Relaxed crystal structures

SrSm2Se4 (I-42d), relaxed in r2SCAN+rVV10:
{"group": "I-42d", "cell": {"a": 8.949, "c": 8.919}, "sites": [["Sr", "4a", 0, 0, 0], ["Sm", "8d", 0.374, 0.25, 0.125], ["Se", "16e", 0.0749, 0.1735, 0.3095]]}
